Relaxed structures from a DFT study of these cases:
- the reaction Si* + F* + H2(g) → SiH* + HF(g) at a top Si atom (originally bonded to 3 N and 1 F) on β-Si3N4(0001) with 6.0 F and 6.0 NH per nm²
- the reaction Si* + F* + SiH4(g) → SiH* + SiH3F(g) at a top Si atom (originally bonded to 3 N and 1 F) on β-Si3N4(0001) with 6.0 F and 6.0 NH per nm²
- a top Si atom (originally bonded to 3 N and 1 F) carrying 1 H (the surface has 1 F fewer) on β-Si3N4(0001) with 6.0 F and 6.0 NH per nm²

They can include metastable forms and reference structures, such as a clean host or a free molecule. Learned potentials proposed many of the starting structures, and made any amorphous part.

A slab (F8H28N60Si45), relaxed in r2SCAN+rVV10 with the first 60 atoms held:
141
Lattice="13.1581 0 0 -6.5791 11.3953 0 0 0 27.5" pbc="T T F"
H 10.907 0.976 6
H 6.859 1.361 6
H 1.971 1.461 6
H 4.328 4.775 6
H 0.28 5.159 6
H 8.55 5.26 6
H -2.251 8.573 6
H 6.859 8.958 6
H 1.971 9.058 6
H 4.546 1.866 6.36
H -0.657 2.727 6.36
H 9.269 3.005 6.359
H -2.033 5.664 6.36
H 5.922 6.525 6.36
H 2.689 6.803 6.359
H 4.546 9.463 6.36
H -0.657 10.323 6.36
H -3.89 10.602 6.359
N 8.772 0 7.197
Si 10.487 0.212 7.197
Si 7.731 1.379 7.197
Si 1.52 2.207 7.197
N -0.203 2.392 7.197
N 4.609 2.426 7.197
N 8.752 2.779 7.197
N 2.193 3.798 7.197
Si 3.908 4.011 7.197
Si 1.152 5.177 7.197
Si 8.099 6.006 7.197
N -1.97 6.225 7.197
N 6.376 6.191 7.197
N 2.173 6.577 7.197
N -4.386 7.597 7.197
Si -2.672 7.809 7.197
Si 7.731 8.975 7.197
Si 1.52 9.804 7.197
N -0.203 9.989 7.197
N 4.609 10.023 7.197
N -4.406 10.375 7.197
N 4.386 0 8.649
N 10.985 1.02 8.649
N 1.97 1.372 8.649
N 6.783 1.406 8.649
Si 5.059 1.591 8.649
Si -1.152 2.42 8.649
Si 9.251 3.586 8.649
N -2.193 3.799 8.649
N 4.406 4.818 8.649
N 0.203 5.205 8.649
N 8.549 5.171 8.649
Si -1.52 5.389 8.649
Si 5.427 6.218 8.649
Si 2.672 7.384 8.649
N 4.386 7.597 8.649
N -2.173 8.617 8.649
N 1.97 8.969 8.649
N 6.782 9.003 8.649
Si 5.059 9.188 8.649
Si -1.152 10.017 8.649
Si -3.908 11.183 8.649
N 8.773 0 10.104
Si 10.489 0.203 10.092
Si 7.738 1.385 10.092
Si 1.509 2.21 10.094
N -0.219 2.389 10.103
N 4.622 2.416 10.106
N 8.753 2.795 10.104
N 2.194 3.798 10.103
Si 3.909 4.001 10.092
Si 1.16 5.182 10.092
Si 8.089 6.009 10.092
N -1.96 6.214 10.104
N 6.361 6.186 10.104
N 2.178 6.591 10.103
N -4.387 7.596 10.105
Si -2.67 7.798 10.091
Si 7.74 8.983 10.092
Si 1.512 9.807 10.092
N -0.217 9.984 10.103
N 4.62 10.012 10.104
N -4.398 10.387 10.102
N 10.95 1.03 11.536
N 1.994 1.393 11.528
N 6.793 1.367 11.537
N 4.369 4.827 11.536
N 0.214 5.168 11.534
N 8.574 5.198 11.537
N -2.206 8.623 11.536
N 1.998 8.994 11.535
N 6.796 8.98 11.539
Si 5.076 1.586 11.571
Si -1.158 2.409 11.571
Si 9.244 3.602 11.57
Si -1.501 5.385 11.57
Si 5.416 6.203 11.571
Si 2.666 7.396 11.571
Si 5.077 9.187 11.571
Si -1.159 10 11.569
Si -3.913 11.201 11.566
N 10.963 3.799 11.671
N 4.388 7.597 11.674
N -2.191 11.391 11.675
N -0.139 2.358 12.941
N 4.615 2.498 12.946
N 8.685 2.744 12.945
N 6.439 6.155 12.945
N -1.965 6.297 12.946
N 2.107 6.535 12.943
N -0.137 9.945 12.944
N 4.613 10.098 12.946
Si 10.466 0.232 12.98
Si 7.729 1.348 12.979
Si 1.558 2.183 13.011
Si 3.883 4.026 12.981
Si 1.15 5.136 12.979
Si 8.126 6.019 12.981
Si -2.691 7.823 12.978
Si 7.73 8.952 12.982
Si 1.55 9.812 12.98
N -4.463 10.347 12.954
N 2.196 3.79 13.135
N -4.384 7.6 13.135
N 2.195 11.394 13.134
H 4.748 2.016 13.826
H -0.615 2.56 13.811
H 9.122 3.032 13.812
H -1.934 5.773 13.812
H 5.973 6.394 13.811
H 2.541 6.823 13.811
H 4.638 9.574 13.812
H -0.603 10.18 13.812
H -3.912 10.531 13.784
H 2.003 1.394 14.174
F 10.924 1.07 14.257
F 6.769 1.326 14.254
F 4.356 4.861 14.256
F 0.19 5.122 14.253
F 8.625 5.199 14.255
F -2.237 8.675 14.25
F 6.769 8.926 14.255
F 2.05 8.993 14.254
